Relaxed surfaces of CuBSeS (Cc)

Miller indices refer to the conventional cell with roughly a = 7.3 Å, b = 7.3 Å, c = 5.9 Å, beta = 127.1°. A slab's termination, or an adsorbate's site, needn't be the most stable one. Unless it was free, the lattice is the bulk crystal's, which may come from another functional.

A (010) slab (6 B, 6 Cu, 6 S and 6 Se atoms), relaxed in r2SCAN:
24
Lattice="5.8461 0 0 -1.4612 5.8016 0 0 0 23.621" pbc="T T F"
S 4.766 0.806 6.781
Se 1.617 3.852 7.372
Cu -0.545 2.776 7.649
B 3.469 0.049 7.742
Cu 5.593 0.068 8.738
Se 2.079 0.916 8.915
B 2.239 2.997 9.149
S 4.098 3.612 9.326
S 1.188 3.588 10.703
B -0.68 3.061 10.861
Cu 2.873 0.014 11.003
Se 5.07 0.974 11.016
Cu 2.143 2.915 12.618
Se 4.34 3.875 12.605
B 0.051 0.161 12.76
S 1.919 0.687 12.918
S 4.828 0.711 14.295
B 2.97 0.097 14.472
Se 1.349 3.817 14.706
Cu 4.863 2.968 14.883
B 2.739 2.95 15.879
Cu -1.275 5.677 15.972
Se 2.347 0.952 16.249
S 4.036 3.707 16.84

A (010) slab (6 B, 6 Cu, 6 S and 6 Se atoms), relaxed in r2SCAN:
24
Lattice="5.8461 0 0 -1.4612 5.8016 0 0 0 23.5626" pbc="T T F"
Se 2.109 1.103 6.683
S 4.158 3.46 7.473
Cu -1.119 5.662 7.572
B 2.421 2.678 7.777
Cu 2.752 0.272 8.848
S 1.218 3.67 8.826
B -0.622 3.044 9.015
Se 5.046 0.981 9.287
Cu 2.187 2.928 10.741
Se 4.363 3.874 10.751
B 0.045 0.151 10.995
S 1.919 0.689 11.009
B 2.968 0.151 12.568
S 4.842 0.689 12.554
Cu -0.736 2.928 12.822
Se 1.44 3.874 12.812
Se 2.123 0.981 14.276
B 2.301 3.044 14.548
Cu 5.675 0.272 14.714
S 4.141 3.67 14.736
B -0.502 2.678 15.785
Cu 1.804 5.662 15.99
S 1.235 3.46 16.09
Se 5.032 1.103 16.879

A (20-1) slab (6 B, 6 Cu, 6 S and 6 Se atoms), relaxed in r2SCAN with the first 8 atoms held:
24
Lattice="5.9148 0 0 -1.4444 5.7357 0 0 0 23.5881" pbc="T T F"
Se 4.828 4.094 10.705
B 4.686 2.017 10.833
Cu 1.113 5.006 10.995
S 2.817 1.51 11.065
Se -0.126 1.462 12.523
B 1.853 2.106 12.651
Cu 3.997 4.842 12.813
S 1.888 4.043 12.883
Se 2.593 1.235 6.692
S -0.965 4.594 7.454
Cu 4.451 2.342 7.631
B 0.74 5.41 7.763
Cu 1.823 1.753 8.897
Se 2.008 4.299 8.874
B 3.95 5.025 9.029
S 5.496 1.22 9.266
Se 2.683 1.161 14.298
B 1.036 4.818 14.474
S -0.826 4.235 14.71
Cu 4.96 1.862 14.837
B 3.966 5.263 15.814
Cu 1.5 2.148 16.042
Se 2.091 4.45 16.223
S -0.203 0.991 16.793

A (221) slab (12 B, 12 Cu, 12 S and 12 Se atoms), relaxed in r2SCAN with the first 16 atoms held:
48
Lattice="5.1422 0 0 0.1569 13.7682 0 0 0 23.1904" pbc="T T F"
Se 1.936 7.428 10.554
Se 1.662 3.813 10.713
Cu 3.351 5.515 10.731
B 3.266 9.03 10.657
S 2.251 10.693 10.708
B 3.202 12.397 10.726
Cu 3.189 1.982 10.815
S 1.857 0.164 10.895
Se 4.586 12.421 12.296
B 0.616 0.255 12.398
S 4.743 1.918 12.449
B 0.553 3.621 12.468
Se 4.311 8.806 12.455
Cu 0.859 10.508 12.473
S 4.506 5.157 12.637
Cu 0.696 6.975 12.557
Se 1.934 11.376 6.784
S 2.106 0.772 7.059
Se 1.471 7.517 7.084
S 1.818 3.832 7.467
Cu 2.834 9.364 7.633
Cu 2.914 5.778 7.707
B 2.793 12.864 7.655
B 2.794 2.308 7.845
Se 4.483 2.346 8.833
Cu 0.785 0.422 8.89
S 4.727 5.688 8.95
B 0.602 7.39 8.9
Cu 0.854 10.672 8.864
B 0.591 4.077 8.956
Se 4.278 12.565 8.973
S 4.496 8.946 9.121
Se 1.92 3.651 14.089
Se 1.669 0.063 14.177
B 3.315 5.267 14.228
S 2.248 6.937 14.189
B 3.182 8.588 14.189
S 2.053 10.226 14.338
Cu 3.382 12.034 14.336
Cu 3.471 1.814 14.352
B 0.482 10.364 15.258
Cu 0.489 6.781 15.451
B 0.34 13.608 15.503
Cu 0.147 3.152 15.662
Se 4.5 8.811 15.817
S 4.923 11.905 16.019
Se 4.115 5.127 16.074
S 4.517 1.19 16.314
